Relaxed structures from a DFT study of the reaction OH* + EtSH → SEt* + H2O (surface group's replacement) on hydroxylated α-Al2O3(0001), with 15.3 bridging OH per nm²

They can include metastable forms and reference structures, such as a clean host or a free molecule. Learned potentials proposed many of the starting structures, and made any amorphous part.

A slab (Al49C2H25O83S), relaxed in r2SCAN+rVV10 with the first 35 atoms held:
160
Lattice="12.5758 0 0 -6.2879 10.891 0 0 0 25" pbc="T T F"
Al 0.001 0 6
Al 8.085 1.556 6
Al 3.594 3.112 6
Al -0.897 4.668 6
Al 7.187 6.224 6
Al 2.696 7.78 6
Al -1.796 9.335 6
O 11.002 0.59 6.137
O 1.299 1.069 6.137
O 3.871 1.453 6.137
O 6.511 2.146 6.137
O 9.383 2.625 6.137
O -0.621 3.009 6.137
O 2.019 3.702 6.137
O 4.892 4.181 6.137
O 7.464 4.565 6.137
O -2.472 5.258 6.137
O 0.401 5.737 6.137
O 2.972 6.121 6.137
O 5.612 6.814 6.137
O -4.091 7.293 6.137
O -1.519 7.677 6.137
O 1.121 8.369 6.137
O 3.994 8.848 6.137
O 6.565 9.233 6.137
O -3.37 9.925 6.137
O -0.498 10.404 6.137
O 2.074 10.788 6.137
Al 5.39 1.038 7.002
Al 0.899 2.594 7.002
Al 8.984 4.149 7.002
Al 4.492 5.705 7.002
Al 0.001 7.261 7.002
Al -4.49 8.817 7.002
Al 3.594 10.373 7.002
Al 2.695 0.518 7.285
Al 10.779 2.072 7.281
Al 6.29 3.629 7.282
Al 1.8 5.187 7.28
Al -2.697 6.744 7.276
Al 5.39 8.299 7.282
Al 0.901 9.856 7.278
O 4.276 0.07 8.281
O 6.789 0.558 8.275
O 9.6 0.931 8.275
O -0.213 1.623 8.281
O 2.296 2.127 8.299
O 5.11 2.495 8.29
O 7.87 3.174 8.279
O 10.381 3.668 8.272
O 0.622 4.047 8.292
O 3.378 4.722 8.291
O 5.886 5.217 8.286
O 8.696 5.597 8.275
O -1.123 6.292 8.265
O 1.4 6.782 8.275
O 4.207 7.15 8.276
O 6.972 7.844 8.275
O -3.092 8.341 8.272
O -0.285 8.715 8.277
O 2.477 9.399 8.276
O 4.993 9.894 8.275
O -4.773 10.271 8.277
Al -0.914 4.67 9.133
Al 7.188 6.222 9.149
Al 8.09 1.548 9.153
Al 3.607 3.108 9.174
Al 2.7 7.782 9.153
Al -1.802 9.34 9.15
Al -6.286 10.888 9.156
Al 5.397 1.035 9.618
Al 0.895 2.588 9.619
Al 8.969 4.141 9.612
Al 4.501 5.702 9.616
Al -0.014 7.29 9.587
Al -4.494 8.814 9.609
Al 3.597 10.366 9.614
O 0.162 5.653 10.415
O 8.366 0.114 10.457
O 11.192 0.476 10.464
O 1.117 0.964 10.468
O 3.866 1.677 10.462
O 6.705 2.033 10.46
O 9.203 2.515 10.463
O -0.621 3.235 10.462
O 2.217 3.617 10.547
O 4.674 4.09 10.535
O 7.457 4.783 10.463
O -2.3 5.139 10.46
O 2.972 6.302 10.452
O 5.808 6.703 10.453
O 8.31 7.182 10.451
O -1.523 7.9 10.454
O 1.314 8.229 10.468
O 3.808 8.729 10.45
O 6.568 9.458 10.454
O -3.179 9.807 10.459
O -0.673 10.291 10.465
Al 1.688 5.234 11.25
Al 2.701 0.494 11.379
Al 10.781 2.061 11.39
Al 6.303 3.625 11.41
Al -2.692 6.743 11.381
Al 5.403 8.299 11.398
Al 0.925 9.832 11.388
Al 12.558 0.008 11.737
Al 8.065 1.569 11.727
Al -0.952 4.674 11.707
Al 7.185 6.246 11.715
Al 2.721 7.769 11.742
Al -1.796 9.347 11.722
Al 3.598 3.091 11.787
O 5.174 2.579 12.534
O 0.628 4.255 12.531
O 6.955 0.417 12.606
O 9.609 1.098 12.565
O -0.415 1.541 12.627
O 2.443 1.949 12.596
H 0.343 2.147 12.643
O 7.67 3.097 12.623
O -2.041 3.545 12.616
O 6.017 5.141 12.569
O 8.72 5.76 12.557
O -1.311 6.203 12.612
O 1.667 6.559 12.594
H -0.577 6.839 12.638
O 4.263 7.4 12.587
O 6.799 7.769 12.6
O -2.93 8.219 12.6
H 7.546 8.388 12.627
O -0.256 8.84 12.557
O 2.281 9.294 12.611
O 5.124 9.783 12.578
O -4.758 10.412 12.553
O -2.206 10.86 12.622
H 4.83 0.591 12.651
H 8.418 3.715 12.662
H 3.048 9.889 12.661
H 4.543 6.5 12.795
H 2.201 6.174 13.325
H 7.342 0.14 13.44
H 2.803 1.658 13.438
H 5.26 2.869 13.447
H -1.641 3.264 13.442
H 0.711 4.702 13.375
H -2.563 7.939 13.441
H 5.347 9.415 13.436
H 9.774 1.337 13.476
H 6.18 4.939 13.493
H 8.866 6.003 13.471
H -0.067 9.074 13.466
H -4.583 10.602 13.473
S 3.45 4.52 13.875
H 1.548 3.142 14.481
C 2.265 3.743 15.041
H 0.932 5.449 15.304
H 2.835 3.065 15.682
C 1.554 4.775 15.903
H 2.274 5.397 16.437
H 0.907 4.287 16.637

A slab (Al49C2H25O83S), relaxed in r2SCAN+rVV10 with the first 35 atoms held:
160
Lattice="12.5758 0 0 -6.2879 10.891 0 0 0 25" pbc="T T F"
Al 0.001 0 6
Al 8.085 1.556 6
Al 3.594 3.112 6
Al -0.897 4.668 6
Al 7.187 6.224 6
Al 2.696 7.78 6
Al -1.796 9.335 6
O 11.002 0.59 6.137
O 1.299 1.069 6.137
O 3.871 1.453 6.137
O 6.511 2.146 6.137
O 9.383 2.625 6.137
O -0.621 3.009 6.137
O 2.019 3.702 6.137
O 4.892 4.181 6.137
O 7.464 4.565 6.137
O -2.472 5.258 6.137
O 0.401 5.737 6.137
O 2.972 6.121 6.137
O 5.612 6.814 6.137
O -4.091 7.293 6.137
O -1.519 7.677 6.137
O 1.121 8.369 6.137
O 3.994 8.848 6.137
O 6.565 9.233 6.137
O -3.37 9.925 6.137
O -0.498 10.404 6.137
O 2.074 10.788 6.137
Al 5.39 1.038 7.002
Al 0.899 2.594 7.002
Al 8.984 4.149 7.002
Al 4.492 5.705 7.002
Al 0.001 7.261 7.002
Al -4.49 8.817 7.002
Al 3.594 10.373 7.002
Al 2.695 0.518 7.285
Al 10.779 2.072 7.281
Al 6.29 3.63 7.282
Al 1.799 5.187 7.28
Al -2.697 6.744 7.276
Al 5.39 8.299 7.282
Al 0.901 9.856 7.278
O 4.276 0.07 8.281
O 6.789 0.558 8.275
O 9.6 0.931 8.275
O -0.213 1.623 8.281
O 2.297 2.127 8.299
O 5.11 2.495 8.29
O 7.87 3.174 8.279
O 10.38 3.668 8.272
O 0.622 4.047 8.292
O 3.378 4.722 8.291
O 5.886 5.217 8.286
O 8.696 5.597 8.275
O -1.123 6.292 8.265
O 1.4 6.782 8.275
O 4.207 7.15 8.276
O 6.972 7.844 8.275
O -3.091 8.341 8.272
O -0.285 8.715 8.277
O 2.477 9.399 8.276
O 4.993 9.894 8.275
O -4.773 10.271 8.277
Al -0.914 4.67 9.133
Al 7.188 6.222 9.15
Al 8.09 1.548 9.153
Al 3.607 3.108 9.174
Al 2.7 7.782 9.153
Al -1.802 9.339 9.15
Al -6.286 10.888 9.156
Al 5.397 1.035 9.618
Al 0.895 2.588 9.619
Al 8.969 4.141 9.611
Al 4.501 5.703 9.616
Al -0.014 7.29 9.587
Al -4.494 8.814 9.609
Al 3.597 10.366 9.615
O 0.162 5.653 10.415
O 8.366 0.114 10.457
O 11.192 0.476 10.464
O 1.117 0.964 10.468
O 3.866 1.677 10.463
O 6.704 2.033 10.461
O 9.203 2.514 10.463
O -0.622 3.235 10.461
O 2.217 3.617 10.547
O 4.674 4.09 10.535
O 7.457 4.783 10.463
O -2.3 5.139 10.46
O 2.972 6.303 10.453
O 5.808 6.703 10.453
O 8.311 7.182 10.451
O -1.523 7.9 10.454
O 1.314 8.229 10.468
O 3.808 8.729 10.45
O 6.568 9.458 10.454
O -3.179 9.806 10.46
O -0.673 10.291 10.465
Al 1.689 5.234 11.251
Al 2.701 0.494 11.38
Al 10.781 2.061 11.389
Al 6.303 3.626 11.41
Al -2.691 6.742 11.382
Al 5.403 8.3 11.399
Al 0.925 9.832 11.387
Al 12.558 0.008 11.737
Al 8.064 1.569 11.727
Al -0.952 4.673 11.706
Al 7.185 6.246 11.715
Al 2.721 7.769 11.742
Al -1.797 9.346 11.722
Al 3.597 3.09 11.786
O 5.172 2.582 12.536
O 0.628 4.253 12.528
O 6.954 0.417 12.606
O 9.609 1.097 12.564
O -0.415 1.541 12.626
O 2.444 1.95 12.598
H 0.342 2.149 12.642
O 7.67 3.098 12.623
O -2.041 3.545 12.615
O 6.017 5.142 12.571
O 8.72 5.76 12.557
O -1.311 6.202 12.612
O 1.664 6.56 12.594
H -0.576 6.838 12.637
O 4.263 7.401 12.587
O 6.799 7.77 12.6
O -2.928 8.217 12.603
H 7.547 8.388 12.628
O -0.255 8.84 12.557
O 2.281 9.294 12.611
O 5.124 9.784 12.579
O -4.758 10.413 12.553
O -2.206 10.861 12.622
H 4.831 0.591 12.651
H 8.419 3.715 12.661
H 3.049 9.889 12.66
H 4.542 6.501 12.798
H 2.202 6.177 13.324
H 7.341 0.142 13.44
H 2.807 1.659 13.439
H 5.254 2.875 13.448
H -1.64 3.261 13.44
H 0.71 4.692 13.377
H -2.556 7.935 13.441
H 5.349 9.415 13.436
H 9.775 1.335 13.476
H 6.186 4.938 13.493
H 8.868 6.001 13.471
H -0.067 9.075 13.466
H -4.584 10.603 13.473
S 3.451 4.527 13.875
H 1.558 3.141 14.492
C 2.25 3.778 15.044
H 0.883 5.476 15.219
H 2.818 3.138 15.723
C 1.499 4.827 15.851
H 2.194 5.475 16.386
H 0.839 4.352 16.583

A slab (Al49C2H25O83S), relaxed in r2SCAN+rVV10 with the first 35 atoms held:
160
Lattice="12.5758 0 0 -6.2879 10.891 0 0 0 25" pbc="T T F"
Al 0.001 0 6
Al 8.085 1.556 6
Al 3.594 3.112 6
Al -0.897 4.668 6
Al 7.187 6.224 6
Al 2.696 7.78 6
Al -1.796 9.335 6
O 11.002 0.59 6.137
O 1.299 1.069 6.137
O 3.871 1.453 6.137
O 6.511 2.146 6.137
O 9.383 2.625 6.137
O -0.621 3.009 6.137
O 2.019 3.702 6.137
O 4.892 4.181 6.137
O 7.464 4.565 6.137
O -2.472 5.258 6.137
O 0.401 5.737 6.137
O 2.972 6.121 6.137
O 5.612 6.814 6.137
O -4.091 7.293 6.137
O -1.519 7.677 6.137
O 1.121 8.369 6.137
O 3.994 8.848 6.137
O 6.565 9.233 6.137
O -3.37 9.925 6.137
O -0.498 10.404 6.137
O 2.074 10.788 6.137
Al 5.39 1.038 7.002
Al 0.899 2.594 7.002
Al 8.984 4.149 7.002
Al 4.492 5.705 7.002
Al 0.001 7.261 7.002
Al -4.49 8.817 7.002
Al 3.594 10.373 7.002
Al 2.697 0.517 7.277
Al 10.778 2.075 7.277
Al 6.29 3.632 7.279
Al 1.797 5.19 7.282
Al -2.694 6.743 7.281
Al 5.39 8.298 7.284
Al 0.899 9.855 7.283
O 4.278 0.064 8.279
O 6.79 0.562 8.276
O 9.6 0.935 8.274
O -0.215 1.619 8.279
O 2.299 2.109 8.266
O 5.108 2.489 8.272
O 7.87 3.18 8.278
O 10.384 3.67 8.273
O 0.614 4.047 8.278
O 3.371 4.738 8.291
O 5.888 5.228 8.274
O 8.7 5.602 8.276
O -1.11 6.29 8.279
O 1.404 6.787 8.292
O 4.197 7.15 8.298
O 6.968 7.845 8.277
O -3.091 8.339 8.275
O -0.276 8.712 8.288
O 2.474 9.401 8.29
O 4.99 9.893 8.276
O -4.774 10.267 8.275
Al 8.089 1.559 9.15
Al 3.6 3.1 9.138
Al -0.901 4.667 9.144
Al 7.184 6.223 9.148
Al 2.692 7.789 9.184
Al -1.796 9.335 9.157
Al 6.29 10.882 9.15
Al 5.397 1.035 9.611
Al 0.887 2.572 9.593
Al 8.98 4.155 9.609
Al 4.484 5.71 9.619
Al 0.001 7.274 9.62
Al -4.488 8.82 9.608
Al 3.592 10.38 9.613
O 8.36 0.142 10.448
O 2.207 3.548 10.431
O 11.191 0.485 10.464
O 1.118 0.958 10.458
O 3.879 1.672 10.457
O 6.697 2.046 10.46
O 9.204 2.531 10.463
O -0.611 3.241 10.458
O 4.706 4.073 10.453
O 7.459 4.794 10.456
O -2.281 5.148 10.454
O 0.231 5.655 10.478
O 2.937 6.347 10.533
O 5.794 6.705 10.461
O 8.294 7.19 10.458
O -1.527 7.899 10.459
O 1.311 8.24 10.526
O 3.811 8.743 10.463
O 6.569 9.461 10.454
O -3.181 9.812 10.465
O -0.68 10.297 10.465
Al 1.805 5.087 11.303
Al 2.705 0.513 11.385
Al 10.789 2.084 11.389
Al 6.293 3.637 11.382
Al -2.706 6.744 11.375
Al 5.405 8.314 11.378
Al 0.907 9.885 11.393
Al -0.01 0.034 11.722
Al 8.067 1.596 11.723
Al 3.59 3.113 11.71
Al -0.917 4.694 11.718
Al 7.156 6.251 11.72
Al -1.807 9.355 11.735
Al 2.696 7.844 11.806
O 3.156 4.66 12.547
O 4.261 7.345 12.546
O -0.255 8.913 12.546
O 6.922 0.483 12.591
O 9.612 1.118 12.56
O -0.41 1.555 12.621
O 2.443 2.007 12.588
O 5.12 2.667 12.566
O 7.665 3.118 12.621
O -2.033 3.56 12.604
H 8.412 3.741 12.64
O 0.633 4.283 12.564
O 6.026 5.122 12.601
H 3.902 5.281 12.558
O 8.692 5.762 12.551
O -1.382 6.194 12.619
O 6.774 7.777 12.619
O -2.948 8.229 12.601
H 7.534 8.384 12.64
O 2.321 9.437 12.572
O 5.153 9.797 12.595
H 3.056 10.073 12.568
O -4.76 10.44 12.561
O -2.22 10.881 12.622
H 4.834 0.587 12.656
H 0.343 2.169 12.668
H -0.67 6.833 12.754
H 0.799 4.846 13.343
H 7.247 0.167 13.436
H 2.794 1.745 13.442
H -1.633 3.296 13.436
H 6.41 4.838 13.434
H 0.054 8.787 13.448
H 5.51 9.516 13.44
H 9.779 1.35 13.473
H 5.293 2.897 13.477
H 8.896 5.979 13.459
H 4.447 7.525 13.466
H -2.609 7.962 13.458
H -4.582 10.671 13.472
S 1.469 6.89 13.701
H 3.574 5.989 14.478
C 2.681 6.373 14.967
H 1.922 4.386 15.304
H 2.951 7.261 15.545
C 2.109 5.299 15.874
H 1.168 5.621 16.325
H 2.81 5.061 16.68

A slab (Al49C2H27O84S), relaxed in r2SCAN+rVV10 with the first 35 atoms held:
163
Lattice="12.5758 0 0 -6.2879 10.891 0 0 0 25" pbc="T T F"
Al 0.001 0 6
Al 8.085 1.556 6
Al 3.594 3.112 6
Al -0.897 4.668 6
Al 7.187 6.224 6
Al 2.696 7.78 6
Al -1.796 9.335 6
O 11.002 0.59 6.137
O 1.299 1.069 6.137
O 3.871 1.453 6.137
O 6.511 2.146 6.137
O 9.383 2.625 6.137
O -0.621 3.009 6.137
O 2.019 3.702 6.137
O 4.892 4.181 6.137
O 7.464 4.565 6.137
O -2.472 5.258 6.137
O 0.401 5.737 6.137
O 2.972 6.121 6.137
O 5.612 6.814 6.137
O -4.091 7.293 6.137
O -1.519 7.677 6.137
O 1.121 8.369 6.137
O 3.994 8.848 6.137
O 6.565 9.233 6.137
O -3.37 9.925 6.137
O -0.498 10.404 6.137
O 2.074 10.789 6.137
Al 5.391 1.038 7.002
Al 0.899 2.594 7.002
Al 8.984 4.149 7.002
Al 4.492 5.705 7.002
Al 0.001 7.261 7.002
Al -4.491 8.817 7.002
Al 3.594 10.373 7.002
Al 2.696 0.519 7.28
Al 10.78 2.075 7.281
Al 6.289 3.631 7.28
Al 1.797 5.187 7.281
Al -2.694 6.742 7.281
Al 5.39 8.298 7.281
Al 0.899 9.854 7.28
O 4.276 0.065 8.28
O 6.789 0.559 8.278
O 9.598 0.933 8.278
O -0.216 1.621 8.28
O 2.298 2.116 8.279
O 5.107 2.489 8.277
O 7.869 3.177 8.28
O 10.382 3.671 8.277
O 0.615 4.044 8.279
O 3.376 4.733 8.281
O 5.89 5.227 8.277
O 8.699 5.6 8.278
O -1.115 6.289 8.279
O 1.399 6.783 8.277
O 4.207 7.156 8.28
O 6.97 7.845 8.28
O -3.093 8.339 8.278
O -0.283 8.712 8.278
O 2.48 9.401 8.28
O 4.992 9.894 8.278
O -4.775 10.268 8.279
Al 3.596 3.111 9.147
Al 0.001 -0.001 9.151
Al 8.087 1.555 9.151
Al -0.897 4.667 9.151
Al 7.187 6.222 9.151
Al 2.695 7.778 9.153
Al -1.794 9.333 9.151
Al 5.39 1.037 9.609
Al 0.896 2.596 9.611
Al 8.981 4.15 9.61
Al 4.487 5.707 9.611
Al -0.002 7.261 9.611
Al -4.494 8.817 9.611
Al 3.591 10.372 9.612
O 8.36 0.121 10.464
O 11.186 0.478 10.469
O 1.113 0.966 10.466
O 3.871 1.676 10.46
O 6.695 2.033 10.467
O 9.197 2.52 10.465
O -0.623 3.231 10.464
O 2.203 3.589 10.474
O 4.707 4.075 10.463
O 7.462 4.789 10.462
O -2.289 5.145 10.465
O 0.212 5.629 10.461
O 2.968 6.342 10.468
O 5.796 6.701 10.468
O 8.298 7.188 10.465
O -1.522 7.901 10.462
O 1.306 8.26 10.464
O 3.807 8.743 10.468
O 6.564 9.457 10.464
O -3.187 9.814 10.467
O -0.685 10.299 10.466
Al 2.696 0.518 11.379
Al 10.779 2.074 11.387
Al 6.294 3.63 11.384
Al 1.79 5.185 11.395
Al -2.694 6.74 11.385
Al 5.391 8.298 11.388
Al 0.9 9.851 11.388
Al 12.555 0.021 11.723
Al 8.063 1.575 11.722
Al 3.579 3.127 11.712
Al -0.92 4.687 11.721
Al 7.165 6.245 11.723
Al 2.674 7.798 11.726
Al -1.82 9.355 11.722
O 6.937 0.443 12.609
H 4.83 0.595 12.646
O 9.604 1.099 12.569
O -0.419 1.546 12.627
O 2.46 2 12.614
H 0.326 2.17 12.629
O 5.117 2.654 12.568
O 7.663 3.097 12.626
O -2.047 3.555 12.608
H 8.418 3.71 12.648
O 0.617 4.223 12.582
O 3.192 4.657 12.619
O 6.041 5.11 12.609
H 3.937 5.284 12.628
O 8.705 5.766 12.565
O -1.324 6.211 12.621
O 1.531 6.673 12.587
H -0.571 6.825 12.641
O 4.216 7.32 12.568
O 6.764 7.766 12.628
O -2.946 8.223 12.608
O -0.28 8.881 12.568
O 2.271 9.318 12.63
O 5.142 9.779 12.61
O -4.766 10.441 12.569
O -2.218 10.879 12.627
H 7.519 8.378 12.652
H 3.023 9.934 12.655
H 7.327 0.161 13.44
H 2.894 1.672 13.406
H -1.653 3.283 13.44
H 6.437 4.827 13.436
H -2.552 7.936 13.436
H 5.534 9.489 13.437
H 9.767 1.365 13.474
H 5.291 2.922 13.469
H 0.735 4.52 13.492
H 8.879 6.015 13.472
H 1.773 6.444 13.486
H 4.381 7.562 13.479
H -0.116 9.136 13.475
H -4.599 10.704 13.473
H 2.693 4.511 14.496
H 1.099 2.521 14.748
H 3.537 2.048 15.346
S 1.963 4.576 15.647
C 1.535 2.801 15.707
H 2.431 0.863 16.056
C 2.719 1.918 16.059
H 0.753 2.723 16.465
H 3.112 2.163 17.046

A slab (Al49C2H27O84S), relaxed in r2SCAN+rVV10 with the first 35 atoms held:
163
Lattice="12.5758 0 0 -6.2879 10.891 0 0 0 25" pbc="T T F"
Al 0.001 0 6
Al 8.085 1.556 6
Al 3.594 3.112 6
Al -0.897 4.668 6
Al 7.187 6.224 6
Al 2.696 7.78 6
Al -1.796 9.335 6
O 11.002 0.59 6.137
O 1.299 1.069 6.137
O 3.871 1.453 6.137
O 6.511 2.146 6.137
O 9.383 2.625 6.137
O -0.621 3.009 6.137
O 2.019 3.702 6.137
O 4.892 4.181 6.137
O 7.464 4.565 6.137
O -2.472 5.258 6.137
O 0.401 5.737 6.137
O 2.972 6.121 6.137
O 5.612 6.814 6.137
O -4.091 7.293 6.137
O -1.519 7.677 6.137
O 1.121 8.369 6.137
O 3.994 8.848 6.137
O 6.565 9.233 6.137
O -3.37 9.925 6.137
O -0.498 10.404 6.137
O 2.074 10.789 6.137
Al 5.391 1.038 7.002
Al 0.899 2.594 7.002
Al 8.984 4.149 7.002
Al 4.492 5.705 7.002
Al 0.001 7.261 7.002
Al -4.491 8.817 7.002
Al 3.594 10.373 7.002
Al 2.695 0.519 7.281
Al 10.78 2.075 7.281
Al 6.289 3.631 7.28
Al 1.797 5.187 7.28
Al -2.694 6.743 7.281
Al 5.39 8.299 7.281
Al 0.899 9.854 7.28
O 4.276 0.065 8.28
O 6.789 0.559 8.278
O 9.598 0.933 8.279
O -0.216 1.621 8.281
O 2.297 2.115 8.278
O 5.106 2.488 8.277
O 7.869 3.177 8.28
O 10.382 3.67 8.278
O 0.615 4.044 8.278
O 3.376 4.733 8.28
O 5.89 5.227 8.278
O 8.699 5.6 8.278
O -1.115 6.289 8.279
O 1.4 6.783 8.277
O 4.208 7.156 8.28
O 6.969 7.844 8.281
O -3.093 8.339 8.278
O -0.283 8.712 8.278
O 2.479 9.401 8.279
O 4.993 9.894 8.278
O -4.775 10.268 8.279
Al 3.595 3.11 9.145
Al -0.897 4.667 9.149
Al 8.087 1.554 9.151
Al 7.188 6.222 9.152
Al 2.695 7.78 9.151
Al -1.795 9.333 9.151
Al -6.286 10.89 9.152
Al 5.389 1.036 9.61
Al 0.896 2.594 9.612
Al 8.981 4.149 9.611
Al 4.489 5.706 9.61
Al -0.002 7.263 9.611
Al -4.493 8.818 9.611
Al 3.591 10.374 9.612
O 8.36 0.12 10.464
O 11.186 0.478 10.469
O 1.113 0.965 10.467
O 3.868 1.675 10.46
O 6.695 2.033 10.466
O 9.197 2.519 10.466
O -0.621 3.233 10.466
O 2.201 3.59 10.472
O 4.708 4.074 10.461
O 7.462 4.788 10.463
O -2.289 5.145 10.465
O 0.212 5.63 10.46
O 2.969 6.343 10.466
O 5.795 6.699 10.47
O 8.297 7.188 10.466
O -1.521 7.901 10.462
O 1.306 8.259 10.464
O 3.807 8.744 10.465
O 6.564 9.456 10.464
O -3.188 9.813 10.468
O -0.684 10.299 10.466
Al 2.695 0.516 11.39
Al 10.781 2.074 11.39
Al 6.293 3.628 11.384
Al 1.79 5.188 11.389
Al -2.694 6.741 11.386
Al 5.392 8.298 11.386
Al 0.9 9.851 11.388
Al 12.554 0.022 11.724
Al 8.064 1.574 11.723
Al 3.58 3.12 11.708
Al -0.922 4.687 11.719
Al 7.165 6.244 11.725
Al 2.674 7.796 11.722
Al -1.819 9.356 11.722
O 6.938 0.442 12.609
H 4.821 0.6 12.65
O 9.605 1.098 12.568
O -0.424 1.542 12.63
O 2.451 2.008 12.612
O 5.117 2.653 12.563
O 7.664 3.097 12.626
O -2.046 3.556 12.608
H 8.421 3.708 12.647
O 0.617 4.23 12.591
O 3.198 4.657 12.603
O 6.043 5.108 12.618
H 3.943 5.285 12.612
O 8.706 5.766 12.566
O -1.322 6.21 12.621
O 1.539 6.67 12.591
H -0.57 6.827 12.639
O 4.217 7.324 12.568
O 6.764 7.766 12.629
O -2.945 8.223 12.608
O -0.279 8.88 12.568
O 2.273 9.316 12.631
O 5.142 9.777 12.612
O -4.769 10.439 12.571
O -2.221 10.878 12.626
H 0.327 2.158 12.666
H 7.52 8.377 12.651
H 3.024 9.934 12.654
H 7.326 0.162 13.441
H 2.834 1.727 13.446
H -1.655 3.28 13.441
H 6.461 4.805 13.428
H -2.554 7.939 13.438
H 5.543 9.493 13.437
H 9.775 1.352 13.475
H 5.282 2.897 13.473
H 0.706 4.572 13.484
H 8.881 6.016 13.473
H 1.785 6.433 13.491
H 4.361 7.629 13.463
H -0.117 9.136 13.476
H -4.601 10.694 13.477
H 2.704 4.557 14.364
H 4.434 5.962 14.922
H 2.774 7.889 14.969
S 2.397 4.942 15.64
C 3.784 6.134 15.782
C 3.328 7.583 15.859
H 4.192 8.247 15.969
H 4.346 5.864 16.677
H 2.678 7.741 16.721

A slab (Al49C2H27O84S), relaxed in r2SCAN+rVV10 with the first 35 atoms held:
163
Lattice="12.5758 0 0 -6.2879 10.891 0 0 0 25" pbc="T T F"
Al 0.001 0 6
Al 8.085 1.556 6
Al 3.594 3.112 6
Al -0.897 4.668 6
Al 7.187 6.224 6
Al 2.696 7.78 6
Al -1.796 9.335 6
O 11.002 0.59 6.137
O 1.299 1.069 6.137
O 3.871 1.453 6.137
O 6.511 2.146 6.137
O 9.383 2.625 6.137
O -0.621 3.009 6.137
O 2.019 3.702 6.137
O 4.892 4.181 6.137
O 7.464 4.565 6.137
O -2.472 5.258 6.137
O 0.401 5.737 6.137
O 2.972 6.121 6.137
O 5.612 6.814 6.137
O -4.091 7.293 6.137
O -1.519 7.677 6.137
O 1.121 8.369 6.137
O 3.994 8.848 6.137
O 6.565 9.233 6.137
O -3.37 9.925 6.137
O -0.498 10.404 6.137
O 2.074 10.789 6.137
Al 5.391 1.038 7.002
Al 0.899 2.594 7.002
Al 8.984 4.149 7.002
Al 4.492 5.705 7.002
Al 0.001 7.261 7.002
Al -4.491 8.817 7.002
Al 3.594 10.373 7.002
Al 2.696 0.519 7.281
Al 10.78 2.075 7.281
Al 6.289 3.631 7.28
Al 1.797 5.187 7.281
Al -2.694 6.743 7.281
Al 5.39 8.299 7.281
Al 0.899 9.854 7.281
O 4.275 0.065 8.28
O 6.789 0.559 8.277
O 9.598 0.933 8.279
O -0.216 1.621 8.281
O 2.296 2.115 8.277
O 5.106 2.489 8.278
O 7.869 3.177 8.28
O 10.382 3.671 8.278
O 0.615 4.045 8.279
O 3.377 4.733 8.28
O 5.89 5.227 8.278
O 8.7 5.601 8.278
O -1.115 6.289 8.281
O 1.399 6.782 8.278
O 4.208 7.156 8.279
O 6.97 7.844 8.281
O -3.093 8.338 8.278
O -0.284 8.712 8.279
O 2.479 9.4 8.28
O 4.992 9.894 8.278
O -4.775 10.268 8.279
Al 8.085 1.554 9.15
Al 7.188 6.221 9.149
Al 0.002 -0.001 9.151
Al 3.594 3.11 9.151
Al -0.897 4.667 9.151
Al 2.696 7.778 9.15
Al -1.795 9.334 9.151
Al 5.386 1.038 9.611
Al 0.896 2.594 9.612
Al 8.981 4.149 9.61
Al 4.489 5.706 9.609
Al -0.003 7.262 9.611
Al -4.493 8.818 9.612
Al 3.591 10.373 9.611
O 8.36 0.12 10.463
O 11.186 0.477 10.468
O 1.112 0.965 10.467
O 3.866 1.676 10.459
O 6.696 2.034 10.465
O 9.198 2.52 10.466
O -0.623 3.233 10.465
O 2.203 3.59 10.468
O 4.704 4.077 10.463
O 7.463 4.788 10.461
O -2.29 5.145 10.469
O 0.213 5.632 10.466
O 2.971 6.344 10.464
O 5.795 6.701 10.47
O 8.298 7.188 10.466
O -1.521 7.9 10.464
O 1.304 8.257 10.467
O 3.807 8.744 10.467
O 6.564 9.455 10.465
O -3.187 9.814 10.468
O -0.684 10.299 10.465
Al 2.697 0.52 11.39
Al 10.781 2.073 11.386
Al 6.285 3.626 11.384
Al 1.795 5.184 11.385
Al -2.693 6.742 11.388
Al 5.391 8.297 11.387
Al 0.899 9.853 11.388
Al 12.555 0.021 11.722
Al 8.063 1.574 11.72
Al 3.576 3.131 11.722
Al -0.921 4.688 11.724
Al 7.167 6.244 11.718
Al 2.672 7.8 11.72
Al -1.819 9.358 11.723
O 6.937 0.445 12.606
H 4.818 0.607 12.65
O 9.605 1.097 12.566
O -0.424 1.542 12.628
O 2.451 2.004 12.615
O 5.117 2.658 12.558
O 7.672 3.101 12.625
O -2.047 3.555 12.613
H 8.432 3.709 12.63
O 0.621 4.212 12.569
O 3.176 4.662 12.623
O 6.049 5.109 12.609
H 3.918 5.291 12.607
O 8.705 5.768 12.571
O -1.321 6.21 12.628
O 1.546 6.668 12.607
H -0.568 6.825 12.65
O 4.212 7.321 12.573
O 6.764 7.764 12.63
O -2.945 8.224 12.609
O -0.278 8.88 12.568
O 2.272 9.32 12.628
O 5.142 9.777 12.61
H 3.022 9.938 12.649
O -4.769 10.437 12.571
O -2.219 10.879 12.625
H 0.33 2.155 12.652
H 7.516 8.38 12.652
H 7.317 0.17 13.443
H 2.849 1.73 13.445
H -1.649 3.268 13.438
H 6.487 4.771 13.393
H 1.934 6.387 13.438
H -2.557 7.943 13.44
H 5.542 9.5 13.437
H 9.776 1.349 13.472
H 5.242 2.86 13.491
H 0.787 4.467 13.476
H 8.864 6.035 13.476
H 4.363 7.609 13.474
H -0.112 9.138 13.474
H -4.601 10.703 13.474
H 4.655 4.751 14.663
H 7.245 3.875 15.003
H 6.721 6.364 14.975
S 4.943 3.989 15.736
C 6.729 4.368 15.832
C 7.04 5.853 15.888
H 8.117 6.005 16.004
H 7.053 3.867 16.746
H 6.537 6.326 16.733
